Relaxed surfaces of SrLaNi8B2 (P6/mmm)

Miller indices refer to the conventional cell with roughly a = 5.1 Å, c = 6.9 Å. A slab's termination, or an adsorbate's site, needn't be the most stable one. Unless it was free, the lattice is the bulk crystal's, which may come from another functional.

A (10-11) slab (12 B, 6 La, 48 Ni and 6 Sr atoms), relaxed in r2SCAN:
72
Lattice="8.5321 0 0 -3.0335 9.7122 0 0 0 26.7564" pbc="T T F"
Sr 5.256 9.633 7.42
Ni 0.403 2.684 8.741
Ni 2.684 3.489 8.706
Ni -1.188 7.728 8.741
Ni 1.137 8.366 8.721
Ni 5.919 0.496 8.995
B 7.022 2.163 9.002
Ni 5.226 3.004 8.968
Ni 4.479 5.351 8.958
B 5.473 7.069 8.995
Ni 3.616 7.818 8.983
La 1.044 5.644 9.437
La 2.714 0.86 9.708
Ni 7.374 3.657 10.322
B 5.532 4.396 10.297
Ni 6.612 6.052 10.324
B 4.001 9.242 10.295
Ni 8.16 1.168 10.377
Ni 5.849 8.526 10.379
Ni 3.633 3.796 10.812
Ni 2.111 8.658 10.83
Ni 1.232 3.112 10.914
Ni -0.247 7.857 10.905
Sr 5.529 1.738 11.527
Sr 3.94 6.549 11.481
Ni -0.246 5.255 12.033
Ni 1.23 0.38 12.151
Ni 5.893 4.517 12.286
Ni 4.356 9.344 12.281
Ni 2.858 2.233 12.63
Ni 2.097 4.645 12.63
Ni 1.326 7.074 12.623
Ni 0.574 9.508 12.624
B 4.001 3.915 12.775
B 2.471 8.766 12.789
La -0.267 2.602 13.392
La -1.818 7.406 13.364
B 3.976 1.243 13.967
B 2.446 6.093 13.982
Ni 5.873 0.5 14.133
Ni 5.121 2.934 14.133
Ni 4.35 5.364 14.126
Ni 3.589 7.775 14.126
Ni 2.091 0.664 14.475
Ni 0.554 5.492 14.47
Ni 5.217 9.628 14.606
Ni 6.693 4.753 14.723
Sr 0.918 8.27 15.23
Sr 2.507 3.459 15.275
Ni 5.215 6.896 15.843
Ni 4.336 1.351 15.927
Ni 6.694 2.152 15.851
Ni 2.814 6.212 15.944
Ni 0.598 1.482 16.377
Ni -0.165 3.956 16.432
Ni -0.927 6.352 16.434
Ni -1.713 8.841 16.379
B 2.446 0.767 16.461
B 0.915 5.613 16.459
La 3.733 9.149 17.049
La 5.403 4.365 17.319
Ni 2.831 2.191 17.773
B 0.974 2.939 17.761
Ni 1.968 4.657 17.798
Ni 1.221 7.004 17.788
B -0.575 7.845 17.754
Ni 0.528 9.512 17.762
Ni 5.31 1.642 18.036
Ni 7.635 2.28 18.015
Ni 6.044 7.325 18.015
Ni 3.763 6.52 18.051
Sr 1.191 0.376 19.336

A (10-11) slab (6 B, 3 La, 24 Ni and 3 Sr atoms), relaxed in r2SCAN with the first 14 atoms held:
36
Lattice="5.0875 0 0 2.5437 8.1441 0 0 0 26.1388" pbc="T T F"
Sr 2.544 3.377 10.908
Ni 5.087 7.052 11.525
Ni 5.087 4.551 11.663
Ni 1.272 1.011 12.005
Ni 3.816 1.011 12.005
B 5.087 2.583 12.143
La 2.544 6.257 12.761
B 2.544 1.788 13.378
Ni 1.272 3.36 13.516
Ni 3.816 3.36 13.516
Ni 5.087 7.963 13.858
Ni 5.087 5.463 13.996
Sr 5.087 0.993 14.613
Ni 2.544 4.668 15.231
Ni 5.087 1.238 8.122
Ni 2.544 6.938 8.146
Ni 1.229 3.505 8.361
Ni 3.858 3.505 8.361
B 2.544 4.967 8.449
La 2.544 0.338 8.916
B 5.087 4.217 9.685
Ni 3.843 5.758 9.768
Ni 6.332 5.758 9.768
Ni 5.087 2.232 10.198
Ni 2.544 7.881 10.285
Ni 2.544 2.171 15.337
Ni 3.846 6.778 15.797
Ni 6.328 6.778 15.797
B 2.544 0.188 15.856
La 5.087 3.925 16.473
Ni 1.29 0.973 17.158
Ni 3.798 0.973 17.158
B 2.544 7.577 17.169
Ni 2.544 5.595 17.425
Ni 2.544 3.195 17.47
Sr 5.087 6.98 18.7

A (10-10) slab (6 B, 3 La, 24 Ni and 3 Sr atoms), relaxed in r2SCAN with the first 12 atoms held:
36
Lattice="5.0875 0 0 0 6.8494 0 0 0 27.389" pbc="T T F"
Sr 2.544 0 12.226
Ni 0 1.396 12.226
La 2.544 3.425 12.226
Ni 0 5.453 12.226
B 0 0 13.694
Ni 0 3.425 13.694
Ni 1.272 1.396 14.429
Ni 3.816 1.396 14.429
Ni 1.272 5.453 14.429
Ni 3.816 5.453 14.429
B 2.544 0 15.163
Ni 2.544 3.425 15.163
Sr 0 0 7.245
Ni 2.544 1.505 7.936
Ni 2.544 5.344 7.936
La 0 3.425 8.14
B 2.544 0 9.142
Ni 2.544 3.425 9.371
Ni 1.238 1.349 9.97
Ni 3.85 1.349 9.97
Ni 1.238 5.5 9.97
Ni 3.85 5.5 9.97
B 0 0 10.742
Ni 0 3.425 10.764
La 0 3.425 16.518
Sr 0 0 16.65
Ni 2.544 1.414 16.64
Ni 2.544 5.435 16.64
B 2.544 0 18.125
Ni 2.544 3.425 18.441
Ni 1.286 1.322 18.892
Ni 3.802 1.322 18.892
Ni 1.286 5.527 18.892
Ni 3.802 5.527 18.892
Ni 0 3.425 18.989
B 0 0 19.438

A (11-22) slab (12 B, 6 La, 48 Ni and 6 Sr atoms), relaxed in r2SCAN:
72
Lattice="8.5321 0 0 0 8.8117 0 0 0 27.5154" pbc="T T F"
Ni 3.034 0 7.943
Sr 3.882 4.406 7.955
La 8.109 0 8.613
B 4.015 1.508 8.641
B 4.015 7.304 8.641
Ni 5.911 2.152 8.671
Ni 5.911 6.659 8.671
Ni 2.13 2.189 8.901
Ni 8.123 3.086 8.864
Ni 8.123 5.725 8.864
Ni 2.13 6.623 8.901
Ni 5.132 0 9.415
Ni 1.441 4.406 9.823
Ni 4.356 2.258 10.482
Ni 4.356 6.553 10.482
Sr 2.489 0 10.68
Ni 6.782 1.387 10.709
B 2.498 2.946 10.67
B 2.498 5.865 10.67
Ni 6.782 7.425 10.709
La 6.591 4.406 10.759
Ni 0.601 2.195 10.88
Ni 0.601 6.617 10.88
Ni 3.606 4.406 11.453
Ni 8.382 0 11.93
Ni 2.829 2.217 12.53
Ni 2.829 6.595 12.53
B 0.956 1.478 12.738
Sr 0.924 4.406 12.692
B 0.956 7.334 12.738
La 5.209 0 12.758
Ni 5.194 2.922 12.77
Ni 5.194 5.889 12.77
Ni 7.59 2.183 12.938
Ni 7.59 6.629 12.938
Ni 2.068 0 13.56
Ni 6.844 4.406 13.956
Ni 1.322 2.223 14.577
Ni 1.322 6.589 14.577
Ni 3.718 1.483 14.745
Ni 3.718 7.328 14.745
Sr 7.988 0 14.824
B 7.956 2.928 14.777
La 3.703 4.406 14.757
B 7.956 5.883 14.777
Ni 6.083 2.189 14.985
Ni 6.083 6.622 14.985
Ni 0.53 4.406 15.586
Ni 5.306 0 16.062
Ni 8.311 2.211 16.635
Ni 8.311 6.601 16.635
La 2.321 0 16.756
B 6.414 1.46 16.845
Ni 2.13 3.019 16.807
Sr 6.423 4.406 16.835
Ni 2.13 5.793 16.807
B 6.414 7.352 16.845
Ni 4.556 2.148 17.034
Ni 4.556 6.664 17.034
Ni 7.471 0 17.692
Ni 3.78 4.406 18.101
Ni 6.782 2.217 18.614
Ni 6.782 6.595 18.614
Ni 0.789 1.319 18.651
Ni 0.789 7.492 18.651
Ni 3.001 2.253 18.845
Ni 3.001 6.558 18.845
B 4.897 2.898 18.875
La 0.803 4.406 18.902
B 4.897 5.913 18.875
Sr 5.029 0 19.56
Ni 5.878 4.406 19.572

A (10-12) slab (8 B, 4 La, 32 Ni and 4 Sr atoms), relaxed in r2SCAN with the first 19 atoms held:
48
Lattice="5.0875 0 0 0 11.1607 0 0 0 25.8039" pbc="T T F"
Ni 2.544 3.347 11.224
B 2.544 5.363 11.425
Ni 0 10.943 11.425
Ni 1.272 6.8 12.077
Ni 3.816 6.8 12.077
Sr 0 4.204 12.327
La 2.544 9.784 12.327
Ni 1.272 1.607 12.576
Ni 3.816 1.607 12.576
B 2.544 3.044 13.228
Ni 0 8.624 13.228
Ni 2.544 5.06 13.429
Ni 0 11.029 13.928
B 0 1.884 14.129
Ni 2.544 7.465 14.129
Ni 1.272 3.321 14.781
Ni 3.816 3.321 14.781
Sr 2.544 0.725 15.03
La 0 6.305 15.03
Ni 2.544 4.622 7.941
Ni 0 4.867 7.889
Sr 2.544 7.855 8.066
B 2.544 0.572 8.792
Ni 0 7.049 8.768
Ni 2.544 2.575 8.91
B 0 8.997 8.858
La 0 2.045 9.251
Ni 1.259 10.383 9.425
Ni 3.828 10.383 9.425
Ni 1.311 5.232 9.883
Ni 3.777 5.232 9.883
B 0 6.555 10.614
Ni 2.544 0.949 10.672
Ni 0 8.537 10.745
Ni 1.246 9.221 15.348
Ni 3.842 9.221 15.348
Ni 2.544 5.132 15.853
B 0 10.707 15.925
Ni 0 1.621 16.135
Ni 2.544 7.533 16.623
Ni 0 4.011 16.786
B 2.544 9.505 16.883
Ni 1.283 10.956 17.364
Ni 3.804 10.956 17.364
La 2.544 3.038 17.7
Ni 1.256 5.797 17.699
Ni 3.831 5.797 17.699
Sr 0 8.478 18.304

A (0001) slab (4 B, 2 La, 16 Ni and 2 Sr atoms), relaxed in r2SCAN with the first 9 atoms held:
24
Lattice="5.0875 0 0 -2.5437 4.4059 0 0 0 27.3104" pbc="T T F"
Sr 0 0 11.245
B 2.544 1.469 11.245
B 0 2.937 11.245
Ni 2.544 0 12.641
Ni -1.272 2.203 12.641
Ni 1.272 2.203 12.641
La 0 0 14.669
Ni 2.544 1.469 14.669
Ni 0 2.937 14.669
La 0 0 7.638
Ni 2.544 1.469 7.915
Ni 0 2.937 7.915
Ni 2.544 0 9.86
Ni -1.272 2.203 9.86
Ni 1.272 2.203 9.86
Ni 2.544 0 16.661
Ni -1.272 2.203 16.661
Ni 1.272 2.203 16.661
B 2.544 1.469 18.073
B 0 2.937 18.073
Sr 0 0 18.278
Ni 2.544 0 19.412
Ni -1.272 2.203 19.412
Ni 1.272 2.203 19.412

A (11-23) slab (14 B, 7 La, 56 Ni and 7 Sr atoms), relaxed in r2SCAN with the first 31 atoms held:
84
Lattice="8.8117 0 0 4.4059 10.2542 0 0 0 27.5337" pbc="T T F"
Ni 2.203 4.561 11.597
Ni 6.609 4.561 11.597
Ni 8.812 10.111 12.068
Ni 5.874 6.863 12.257
La 8.812 6.863 12.257
Ni 11.749 6.863 12.257
Ni 8.812 3.615 12.447
Ni 6.609 9.164 12.917
Ni 11.015 9.164 12.917
B 2.937 0.789 13.107
B 5.874 0.789 13.107
Sr 8.812 0.789 13.107
Ni 2.203 2.668 13.296
Ni 6.609 2.668 13.296
Ni 4.406 8.218 13.767
La 4.406 4.97 13.956
Ni 7.343 4.97 13.956
Ni 10.28 4.97 13.956
Ni 4.406 1.722 14.146
Ni 6.609 7.271 14.616
Ni 11.015 7.271 14.616
B 5.874 9.15 14.806
Sr 8.812 9.15 14.806
B 11.749 9.15 14.806
Ni 2.203 0.775 14.996
Ni 6.609 0.775 14.996
Ni 8.812 6.325 15.466
Ni 2.937 3.077 15.656
Ni 5.874 3.077 15.656
La 8.812 3.077 15.656
Ni 4.406 10.083 15.845
Sr 4.822 6.33 7.462
Ni 2.376 4.927 7.99
B 10.29 6.653 8.13
Ni 4.71 9.038 8.079
Ni 11.2 8.306 8.382
La 4.58 0.26 8.673
Ni 4.428 3.73 8.801
Sr 8.633 4.372 8.948
B 6.573 8.393 8.855
Ni 7.424 0.323 8.989
Ni 8.722 7.488 9.01
Ni 1.762 0.195 9.073
Ni 2.221 2.687 9.548
Ni 6.537 2.662 9.619
B 5.889 4.638 9.72
B 2.938 4.586 9.764
Ni 10.982 6.44 9.948
Ni 6.587 6.577 9.905
Ni 8.815 1.772 10.379
Ni 10.153 8.801 10.534
Ni 7.412 8.831 10.551
Ni 4.422 5.57 10.704
La 4.333 8.637 10.676
Ni 6.596 0.796 11.229
Ni 2.219 0.853 11.268
B 1.458 2.721 11.383
Sr 4.4 2.675 11.401
B 7.364 2.697 11.411
Ni 6.689 5.331 16.363
Ni 10.931 5.337 16.354
Sr 4.405 7.184 16.487
B 7.362 7.197 16.487
B 10.278 7.197 16.485
Ni 11.026 9.071 16.638
Ni 6.596 9.081 16.651
Ni 7.221 1.077 17.309
Ni 4.385 4.356 17.254
Ni 1.57 1.075 17.443
La 4.331 1.444 17.52
Ni 8.831 8.06 17.53
Ni 2.07 3.491 17.89
Ni 6.631 3.475 17.955
B 2.88 5.299 18.21
B 5.911 5.3 18.209
Ni 6.595 7.2 18.292
Ni 11.033 7.207 18.302
Ni 8.778 2.463 18.455
Ni 7.487 9.542 18.775
Ni 10.26 9.723 18.768
La 4.44 9.669 19.009
Sr 8.791 5.409 19.097
Ni 4.398 6.14 19.07
Ni 6.788 1.604 19.46

A (20-21) slab (10 B, 5 La, 40 Ni and 5 Sr atoms), relaxed in r2SCAN with the first 24 atoms held:
60
Lattice="5.0875 0 0 2.5437 14.3899 0 0 0 25.7762" pbc="T T F"
Sr 5.087 13.041 10.966
Ni 2.544 9.331 11.315
Ni 1.272 7.175 11.393
Ni 3.816 7.175 11.393
Ni 2.544 14.37 11.393
B 5.087 5.621 11.665
La 2.544 1.911 12.014
B 2.544 12.591 12.364
Ni 5.087 3.842 12.635
Ni 3.816 11.037 12.635
Ni 6.359 11.037 12.635
Ni 5.087 8.881 12.713
Sr 2.544 5.171 13.063
Ni 5.087 1.462 13.412
Ni 5.087 6.501 13.49
Ni 3.816 13.696 13.49
Ni 6.359 13.696 13.49
B 5.087 12.142 13.762
La 2.544 8.432 14.111
B 5.087 4.722 14.461
Ni 1.272 3.168 14.732
Ni 3.816 3.168 14.732
Ni 5.087 10.363 14.732
Ni 2.544 1.012 14.81
La 5.087 2.831 8.076
B 5.087 13.834 8.256
Sr 5.087 6.616 8.395
Ni 3.759 12.457 8.479
Ni 6.416 12.457 8.479
Ni 2.544 4.97 8.574
Ni 2.544 10.203 8.815
Ni 1.282 0.591 9.193
Ni 3.806 0.591 9.193
Ni 2.544 2.718 9.363
Ni 2.544 7.905 9.43
B 2.544 13.506 9.564
La 5.087 9.815 9.977
B 2.544 6.086 10.158
Ni 1.227 4.544 10.51
Ni 3.86 4.544 10.51
Ni 5.087 2.34 10.634
Ni 2.544 11.735 10.58
Sr 2.544 11.672 15.152
Ni 5.087 13.01 15.549
Ni 1.236 5.819 15.553
Ni 3.852 5.819 15.553
B 2.544 4.26 15.946
Ni 5.087 7.926 15.854
La 5.087 0.591 16.162
Ni 2.544 7.665 16.588
B 5.087 11.22 16.571
Ni 2.544 2.458 16.705
Ni 3.809 9.752 16.941
Ni 6.366 9.752 16.941
Ni 2.544 0.151 17.318
Ni 2.544 5.427 17.455
Ni 3.872 12.315 17.631
Ni 6.303 12.315 17.631
Sr 5.087 4.016 17.717
B 2.544 10.93 17.816

A (11-20) slab (10 B, 5 La, 40 Ni and 5 Sr atoms), relaxed in r2SCAN:
60
Lattice="6.8494 0 0 0 8.8117 0 0 0 28.3586" pbc="T T F"
Ni 1.545 6.476 7.997
Ni 5.305 6.476 7.997
Sr 0 0.126 8.524
B 0 5.917 8.994
Ni 1.329 4.363 9.105
Ni 5.521 4.363 9.105
B 0 3.004 9.217
Ni 3.425 5.626 9.159
La 3.425 8.685 9.374
Ni 3.425 3.172 9.55
Ni 1.35 2.161 10.308
Ni 5.499 2.161 10.308
Ni 1.388 6.666 10.337
Ni 5.462 6.666 10.337
Ni 3.425 1.5 11.545
Ni 1.364 0.009 11.56
Ni 5.485 0.009 11.56
B 0 1.452 11.607
Sr 0 4.427 11.627
B 0 7.361 11.581
Ni 3.425 7.359 11.671
La 3.425 4.452 11.802
Ni 1.383 2.191 12.902
Ni 5.466 2.191 12.902
Ni 1.376 6.637 12.899
Ni 5.473 6.637 12.899
Sr 0 0.006 14.179
La 3.425 0.047 14.179
B 0 2.937 14.179
Ni 3.425 2.861 14.179
Ni 1.392 4.412 14.179
Ni 5.457 4.412 14.179
B 0 5.884 14.179
Ni 3.425 5.983 14.179
Ni 1.383 2.191 15.457
Ni 5.466 2.191 15.457
Ni 1.376 6.637 15.46
Ni 5.473 6.637 15.46
La 3.425 4.452 16.557
Sr 0 4.427 16.732
Ni 3.425 7.359 16.688
Ni 1.364 0.009 16.799
Ni 5.485 0.009 16.799
B 0 1.452 16.752
Ni 3.425 1.5 16.814
B 0 7.361 16.778
Ni 1.388 6.666 18.022
Ni 5.462 6.666 18.022
Ni 1.35 2.161 18.051
Ni 5.499 2.161 18.051
Ni 3.425 3.172 18.809
La 3.425 8.685 18.985
B 0 3.004 19.142
Ni 3.425 5.626 19.199
Ni 1.329 4.363 19.253
Ni 5.521 4.363 19.253
B 0 5.917 19.365
Sr 0 0.126 19.835
Ni 1.545 6.476 20.361
Ni 5.305 6.476 20.361

A (11-21) slab (10 B, 5 La, 40 Ni and 5 Sr atoms), relaxed in r2SCAN with the first 23 atoms held:
60
Lattice="8.5321 0 0 3.9818 7.546 0 0 0 27.563" pbc="T T F"
B 5.499 1.601 11.883
B 3.982 4.116 11.883
Sr 10.997 6.631 11.883
Ni 5.861 3.534 12.369
Ni 4.378 0.067 12.589
Ni 2.103 3.84 12.589
La 1.233 0.743 13.075
Ni 8.248 3.259 13.075
Ni 6.731 5.774 13.075
Ni 6.619 1.419 13.561
Ni 4.344 5.192 13.561
Ni 9.118 5.498 13.781
Sr 3.982 2.401 14.268
B 10.997 4.916 14.268
B 9.48 7.432 14.268
Ni 11.36 6.85 14.754
Ni 9.876 3.383 14.974
Ni 7.601 7.156 14.974
Ni 8.248 1.544 15.46
La 6.731 4.059 15.46
Ni 5.214 6.574 15.46
Ni 5.861 0.962 15.946
Ni 3.586 4.735 15.946
Ni 5.72 0.629 7.962
La 2.515 1.399 8.434
Ni 8.327 6.343 8.548
Sr 5.628 3.465 8.715
Ni 9.514 4.27 8.807
Ni 8.243 2.29 8.929
Ni 5.998 6.272 9.044
Ni 10.807 6.383 9.043
B 6.992 0.834 9.396
B 4.095 5.849 9.465
Ni 0.313 0.21 9.936
Ni 3.014 4.31 10.14
Ni 5.101 0.578 10.2
Ni 1.335 2.462 10.622
Ni 2.686 0.072 10.831
La 8.146 4.944 10.903
Ni 7.316 1.895 11.14
Ni 5.1 5.582 11.178
Ni 3.701 2.243 11.337
Ni 2.102 1.279 16.255
Sr 9.466 5.715 16.626
B 3.961 0.682 16.663
B 2.457 3.181 16.667
Ni 4.315 2.594 17.151
Ni 9.15 2.871 17.438
Ni 6.797 6.762 17.372
Ni 6.687 2.451 17.721
Ni 5.28 4.73 17.827
La 12.31 7.407 17.773
Ni 5.117 0.485 18.245
Ni 2.842 4.285 18.253
Ni 7.68 4.524 18.541
B 9.539 4.074 18.901
B 7.973 6.544 19.003
Ni 9.726 5.884 19.416
Ni 6.18 6.113 19.509
Sr 2.865 1.71 19.572

A (10-10) slab (12 B, 6 La, 48 Ni and 6 Sr atoms), relaxed in r2SCAN:
72
Lattice="5.0875 0 0 0 13.6988 0 0 0 28.8576" pbc="T T F"
Sr 0 13.23 7.618
Ni 2.544 1.49 7.987
Ni 2.544 5.338 8.045
La 0 3.564 8.086
B 2.544 0.008 9.206
B 2.544 6.83 9.26
Ni 2.544 3.412 9.418
Ni 2.544 10.258 9.813
Ni 1.261 8.159 9.919
Ni 3.826 8.159 9.919
Ni 1.215 1.354 9.961
Ni 3.872 1.354 9.961
Ni 1.226 5.508 10.006
Ni 3.862 5.508 10.006
Ni 1.3 12.355 10.014
Ni 3.787 12.355 10.014
Ni 0 10.27 10.356
B 0 6.881 10.738
B 0 13.685 10.744
Ni 0 3.426 10.761
Sr 2.544 0.029 12.209
Ni 0 1.402 12.219
Ni 0 5.473 12.217
Sr 2.544 6.909 12.179
Ni 0 8.325 12.197
Ni 0 12.282 12.234
La 2.544 3.454 12.281
La 2.544 10.292 12.331
B 0 -0.001 13.682
Ni 0 3.445 13.68
B 0 6.899 13.654
Ni 0 10.302 13.765
Ni 1.271 1.404 14.424
Ni 3.816 1.404 14.424
Ni 1.269 5.496 14.403
Ni 3.818 5.496 14.403
Ni 1.272 8.253 14.434
Ni 3.815 8.253 14.434
Ni 1.274 12.345 14.455
Ni 3.813 12.345 14.455
Ni 2.544 3.453 15.093
B 2.544 0.05 15.204
B 2.544 6.849 15.176
Ni 2.544 10.295 15.177
La 0 3.443 16.526
Ni 2.544 5.433 16.623
Sr 0 6.878 16.649
Ni 2.544 8.251 16.639
La 0 10.303 16.576
Ni 2.544 12.322 16.64
Sr 0 0.06 16.678
Ni 2.544 1.475 16.66
B 2.544 0.032 18.12
B 2.544 6.835 18.114
Ni 2.544 10.275 18.097
Ni 2.544 3.42 18.502
Ni 1.244 5.506 18.844
Ni 3.844 5.506 18.844
Ni 1.282 1.31 18.939
Ni 3.805 1.31 18.939
Ni 1.328 8.203 18.897
Ni 3.759 8.203 18.897
Ni 1.318 12.358 18.852
Ni 3.77 12.358 18.852
Ni 0 3.409 19.044
Ni 0 10.261 19.44
B 0 13.68 19.597
B 0 6.858 19.652
La 2.544 10.414 20.771
Ni 0 12.187 20.812
Ni 0 8.339 20.871
Sr 2.544 6.381 21.24

A (20-21) slab (20 B, 10 La, 80 Ni and 10 Sr atoms), relaxed in r2SCAN:
120
Lattice="5.0875 0 0 0 28.7798 0 0 0 26.1257" pbc="T T F"
La 0 2.756 8.02
Sr 0 6.58 8.228
B 0 13.875 8.326
B 2.544 28.166 8.257
Ni 2.544 4.856 8.439
Ni 1.336 12.504 8.505
Ni 3.751 12.504 8.505
Sr 2.544 20.598 8.46
Ni 1.214 26.795 8.493
Ni 3.874 26.795 8.493
Ni 2.544 10.277 8.749
Ni 0 19.2 8.779
Ni 0 24.546 8.833
Ni 1.284 0.542 9.186
Ni 3.804 0.542 9.186
Ni 1.266 15.031 9.226
Ni 3.822 15.031 9.226
Ni 2.544 7.939 9.266
Ni 2.544 2.655 9.373
Ni 0 22.21 9.425
B 2.544 13.577 9.608
B 0 27.855 9.573
Ni 0 17.035 9.743
B 2.544 6.07 9.949
La 0 9.863 9.851
La 2.544 24.107 9.917
B 0 20.421 10.234
Ni 1.227 4.525 10.39
Ni 3.861 4.525 10.39
Ni 2.544 16.817 10.361
Ni 0 2.315 10.578
Ni 2.544 11.777 10.578
Ni 0 26.093 10.604
Ni 1.309 18.893 10.715
Ni 3.778 18.893 10.715
Sr 0 13.126 11
Sr 2.544 27.407 10.973
Ni 1.246 7.138 11.149
Ni 3.842 7.138 11.149
Ni 2.544 9.366 11.166
Ni 0 23.705 11.272
Ni 1.3 21.497 11.383
Ni 3.787 21.497 11.383
Ni 0 28.752 11.391
B 0 5.629 11.517
Ni 2.544 14.474 11.451
B 2.544 20 11.791
La 2.544 1.881 12.075
La 0 16.297 12.236
B 2.544 12.647 12.377
B 0 26.987 12.388
Ni 0 3.827 12.543
Ni 0 8.891 12.487
Ni 1.27 11.043 12.594
Ni 3.818 11.043 12.594
Ni 1.272 25.403 12.644
Ni 3.816 25.403 12.644
Ni 2.544 23.251 12.693
Ni 2.544 18.191 12.804
Sr 2.544 5.164 12.908
Sr 0 19.569 13.217
Ni 0 6.542 13.322
Ni 0 1.482 13.433
Ni 1.274 13.69 13.531
Ni 3.814 13.69 13.531
Ni 1.272 28.109 13.482
Ni 3.816 28.109 13.482
Ni 2.544 15.842 13.639
Ni 2.544 20.906 13.583
B 0 12.086 13.749
B 2.544 26.525 13.738
La 2.544 8.436 13.89
La 0 22.852 14.05
B 0 4.733 14.335
B 2.544 19.104 14.608
Ni 1.244 3.236 14.743
Ni 3.844 3.236 14.743
Ni 0 10.259 14.675
Ni 2.544 24.761 14.735
Ni 2.544 1.028 14.853
Ni 0 15.367 14.96
Ni 1.298 17.594 14.976
Ni 3.79 17.594 14.976
Sr 2.544 11.607 15.126
Sr 0 26.106 15.153
Ni 1.235 5.84 15.41
Ni 3.853 5.84 15.41
Ni 0 12.956 15.548
Ni 2.544 22.417 15.548
Ni 2.544 27.419 15.522
Ni 1.317 20.208 15.736
Ni 3.77 20.208 15.736
Ni 0 7.916 15.765
B 2.544 4.312 15.891
La 0 0.626 16.208
B 0 18.663 16.177
La 2.544 14.87 16.274
Ni 2.544 7.698 16.383
B 0 11.155 16.517
B 2.544 25.658 16.553
Ni 2.544 2.523 16.7
Ni 0 22.078 16.753
Ni 1.278 9.702 16.899
Ni 3.81 9.702 16.899
Ni 0 16.794 16.859
Ni 1.26 24.191 16.94
Ni 3.828 24.191 16.94
Ni 2.544 0.187 17.293
Ni 2.544 5.533 17.346
Ni 0 14.456 17.376
Ni 1.207 12.228 17.62
Ni 3.88 12.228 17.62
Ni 1.33 26.718 17.633
Ni 3.758 26.718 17.633
Sr 0 4.135 17.665
Ni 0 19.876 17.686
B 2.544 10.858 17.799
Sr 2.544 18.153 17.897
B 0 25.347 17.869
La 2.544 21.977 18.106
